Relaxed surfaces of InHg2LiS4 (I-4)

Miller indices refer to the conventional cell with roughly a = 5.8 Å, c = 11.6 Å. A slab's termination, or an adsorbate's site, needn't be the most stable one. Unless it was free, the lattice is the bulk crystal's, which may come from another functional.

A (102) slab (10 Hg, 5 In, 5 Li and 20 S atoms), relaxed in r2SCAN with the first 8 atoms held:
40
Lattice="5.7788 0 0 0 16.3979 0 0 0 22.6843" pbc="T T F"
S 1.466 0.103 11.269
Li 2.889 2.063 11.325
S 1.547 4.08 11.323
In 2.889 6.162 11.325
Hg 2.889 10.262 11.325
S 1.342 12.309 11.292
Hg 2.889 14.361 11.325
S 1.423 8.157 11.415
S 1.326 4.158 6.903
S 1.448 8.228 7.069
S 1.374 12.23 7.114
S 1.397 0.104 7.214
Li 2.597 6.136 7.382
Hg 2.469 14.338 7.715
Hg 2.687 2.402 7.796
In 2.538 10.24 7.759
Hg 0.202 4.23 9.104
In 0.002 0.018 9.234
S 4.192 6.119 9.214
Hg 0.074 8.034 9.165
Li 0.031 12.313 9.187
S 4.432 10.303 9.263
S 4.471 14.312 9.275
S 4.426 2.065 9.465
S 4.505 6.224 13.224
S 4.345 2.017 13.289
In 5.721 12.322 13.388
S 4.309 14.364 13.441
Hg 0.102 4.034 13.514
Li 0.007 8.309 13.499
S 4.327 10.267 13.468
Hg 0.202 16.265 13.499
Hg 2.734 6.644 14.793
In 2.581 2.134 14.939
Hg 2.165 10.307 15.145
Li 2.692 14.462 15.187
S 1.306 12.551 15.41
S 1.503 0.112 15.627
S 1.572 4.224 15.557
S 1.196 8.171 15.705

A (100) slab (8 Hg, 4 In, 4 Li and 16 S atoms), relaxed in r2SCAN:
32
Lattice="5.7788 0 0 0 11.6324 0 0 0 25.9407" pbc="T T F"
S 1.089 9.916 6.961
S 4.04 1.137 7.138
In 0.086 0.124 8.204
Hg 3.002 10.041 8.253
Li 3.143 2.638 8.541
Hg 5.763 5.799 9.825
S 1.49 1.511 9.885
S 4.643 10.198 10.01
S 1.718 7.316 10.071
S 4.082 4.208 10.153
Hg 3.003 11.602 11.278
Li 0.137 8.705 11.427
Hg 0.078 2.625 11.589
In 2.821 5.779 11.693
S 4.45 7.247 12.836
S 1.477 10.139 12.87
S 4.218 1.43 13.104
S 1.413 4.323 13.071
In 0.069 11.595 14.248
Hg 2.811 8.441 14.352
Li 2.752 2.889 14.514
Hg 5.665 5.786 14.663
S 4.586 10.024 15.788
S 1.171 1.5 15.87
S 4.025 4.382 15.931
S 1.399 7.327 16.056
Hg 2.905 11.615 16.116
Li 5.525 8.454 17.399
Hg 5.666 4.225 17.687
In 2.803 5.94 17.737
S 4.628 6.953 18.803
S 1.8 4.1 18.98

A (102) slab (20 Hg, 10 In, 10 Li and 40 S atoms), relaxed in r2SCAN with the first 32 atoms held:
80
Lattice="11.5576 0 0 0 16.3979 0 0 0 24.5885" pbc="T T F"
S 4.232 2.074 11.146
S 10.01 2.074 11.146
S 4.356 6.266 11.124
S 10.134 6.266 11.124
Hg 0 0.026 11.179
Hg 5.779 0.026 11.179
Hg 0 4.126 11.179
Hg 5.779 4.126 11.179
Li 0 8.225 11.179
Li 5.779 8.225 11.179
S 4.437 10.242 11.177
S 10.215 10.242 11.177
In 0 12.325 11.179
In 5.779 12.325 11.179
S 4.313 14.32 11.269
S 10.091 14.32 11.269
S 1.547 0.007 13.227
S 7.326 0.007 13.227
In 2.889 2.089 13.229
In 8.668 2.089 13.229
Hg 2.889 6.189 13.229
Hg 8.668 6.189 13.229
S 1.342 8.236 13.196
S 7.121 8.236 13.196
Hg 2.889 10.288 13.229
Hg 8.668 10.288 13.229
S 1.466 12.428 13.174
S 7.245 12.428 13.174
Li 2.889 14.388 13.229
Li 8.668 14.388 13.229
S 1.423 4.084 13.319
S 7.202 4.084 13.319
S 11.223 15.784 7.644
S 1.219 16.288 8.904
S 7.019 0.164 8.995
S 1.36 4.102 9.009
S 7.12 4.172 9.014
S 1.269 8.11 9.017
S 1.217 12.2 8.999
Hg 9.131 15.421 9.029
S 7.073 8.177 9.057
S 7.202 12.533 9.221
Li 2.58 2.109 9.342
Li 8.262 2.131 9.392
In 2.457 6.127 9.612
In 8.23 6.182 9.616
Hg 2.493 10.132 9.641
Hg 8.103 10.338 9.567
Hg 2.512 14.226 9.62
S 4.524 2.161 15.123
S 10.328 2.047 15.175
In 5.672 8.195 15.247
In 11.431 8.23 15.226
S 10.071 14.407 15.191
Li 11.483 4.217 15.337
Li 5.794 4.257 15.323
S 4.309 10.273 15.343
S 4.255 14.35 15.259
S 4.284 6.166 15.383
S 10.076 6.181 15.383
S 10.045 10.279 15.356
Hg 5.968 12.208 15.372
Hg 0.04 12.275 15.369
Hg 5.922 16.22 15.412
Hg 0.346 0.012 15.704
Hg 2.914 3.048 16.56
In 2.175 14.618 16.576
Hg 8.517 2.45 16.703
In 8.339 14.374 16.845
Li 8.451 10.352 17.106
Li 2.68 10.486 17.056
Hg 7.517 6.137 17.299
S 7.034 8.436 17.311
S 1.191 8.581 17.321
Hg 1.602 6.29 17.425
S 7.333 0.086 17.49
S 1.428 12.499 17.473
S 6.877 3.893 17.621
S 7.228 12.379 17.552
S 1.143 3.993 17.709

A (101) slab (12 Hg, 6 In, 6 Li and 24 S atoms), relaxed in r2SCAN with the first 22 atoms held:
48
Lattice="7.1081 0 0 -2.4101 10.5596 0 0 0 29.8661" pbc="T T F"
S 0.068 4.69 11.618
S 2.417 9.969 11.618
Hg 4.759 4.208 12.345
Hg 0 9.487 12.345
S 1.251 1.137 12.962
S 3.6 6.417 12.962
Hg 5.964 0.509 13.639
Hg 1.205 5.789 13.639
S 4.762 2.649 14.389
S 0.003 7.929 14.389
In 2.41 2.09 14.933
In 4.759 7.37 14.933
S 1.15 4.12 15.588
S 3.499 9.4 15.588
Li 5.964 3.671 16.227
Li 1.205 8.951 16.227
S 2.479 0.455 16.793
S 4.828 5.735 16.793
Hg 2.41 5.253 17.521
Hg -2.349 10.532 17.521
S 6.01 2.182 18.137
S 1.251 7.462 18.137
S -0.974 5.575 7.52
S 3.403 0.252 7.823
Hg 1.846 8.69 8.235
Hg 4.539 4.415 8.733
S -0.146 1.77 8.97
S 2.496 6.649 9.131
Hg -1.375 10.273 9.19
In 0.109 6.148 9.633
In 4.753 1.075 9.802
S 3.401 3.102 10.357
S -1.199 8.206 10.422
Li 1.004 2.584 10.998
Li 3.548 7.837 11.065
Hg -1.178 6.961 18.764
Hg 3.688 1.485 19.071
S 2.398 3.705 19.511
S 4.765 9.026 19.599
In 0.09 2.848 20.208
In 2.39 8.507 20.153
S 5.799 5.042 20.588
S 1.162 10.438 20.91
Li 3.526 4.854 21.33
Li -1.185 10.414 21.345
Hg 0.541 6 21.64
S 2.592 6.952 22.133
S 0.285 1.761 22.239

A (103) slab (16 Hg, 8 In, 8 Li and 32 S atoms), relaxed in r2SCAN with the first 22 atoms held:
64
Lattice="10.8312 0 0 3.0832 11.1387 0 0 0 27.2193" pbc="T T F"
S 3.841 3.456 11.675
S 5.383 9.026 11.675
Hg 5.456 1.488 12
Hg 6.997 7.057 12
S 7.809 2.442 12.37
S 9.351 8.011 12.37
Hg 9.33 0.416 12.805
Hg 10.871 5.985 12.805
S 0.911 1.225 13.171
S 2.452 6.794 13.171
Li 3.914 4.913 13.61
Li 5.456 10.482 13.61
S 4.637 0.109 14.004
S 6.179 5.678 14.004
In 7.788 3.84 14.415
In 9.33 9.41 14.415
S 10.047 4.736 14.895
S 11.589 10.306 14.895
Hg 0.831 2.768 15.22
Hg 2.372 8.337 15.22
S 3.185 3.722 15.59
S 4.726 9.291 15.59
S 6.239 8.853 7.294
S 4.662 3.255 7.402
Li 2.754 1.971 7.558
S 8.502 2.33 8.203
S 10.024 7.869 8.235
In 7.682 7.328 8.401
In 6.175 1.751 8.481
S 3.065 6.811 9.037
S 1.379 1.087 9.189
Hg 9.572 0.514 9.323
Hg 11.444 6.203 9.29
Hg 5.831 10.04 9.386
Hg 4.404 4.735 9.491
S 6.966 5.541 9.887
S 8.49 11.113 9.902
Li 8.51 3.697 10.329
Li 10 9.228 10.307
S 10.791 4.34 10.788
S 12.293 9.836 10.853
In 1.619 2.515 11.208
In 3.19 8.023 11.181
Hg 4.42 1.6 16.171
Hg 5.888 7.197 16.235
S 7.085 2.401 16.305
S 8.555 8.052 16.321
Li 10.139 6.287 16.868
Li 8.744 0.725 16.965
S 12.398 7.038 17.227
S 11.069 1.435 17.365
In 3.22 5.272 17.642
In 4.75 10.523 17.729
Hg 7.679 4.099 17.888
Hg 9.357 9.621 17.91
S 3.91 0.332 18.219
S 5.547 5.812 18.183
Li 2.26 2.079 18.626
S 9.012 5.631 19.113
S 10.684 11.082 19.165
Hg 11.114 4.684 19.419
Hg 12.716 9.931 19.399
S 2.512 4.094 19.734
S 4.067 9.209 19.659

A (110) slab (6 Hg, 3 In, 3 Li and 12 S atoms), relaxed in r2SCAN with the first 8 atoms held:
24
Lattice="7.1081 0 0 -2.4101 6.6871 0 0 0 24.7006" pbc="T T F"
Li 3.554 0 11.314
S 3.509 2.422 11.256
Hg -1.205 3.344 11.314
S -1.15 5.909 11.371
S 2.346 5.912 13.269
In 0 0 13.357
S -0.068 2.475 13.444
Hg 2.349 3.344 13.357
S -1.295 5.631 7.014
Hg 2.733 0.601 7.295
S 3.619 2.776 7.293
Li -1.196 3.359 7.619
Hg 4.543 6.422 8.973
S 0.086 2.393 9.331
In 2.323 3.462 9.274
S 2.161 5.891 9.355
Hg 3.545 0.002 15.332
S -1.264 5.766 15.41
S 3.631 2.577 15.544
Li -1.169 3.335 15.481
Hg 6.887 0.407 16.975
In 2.031 3.63 16.993
S 2.267 5.954 17.623
S -0.086 2.734 17.681
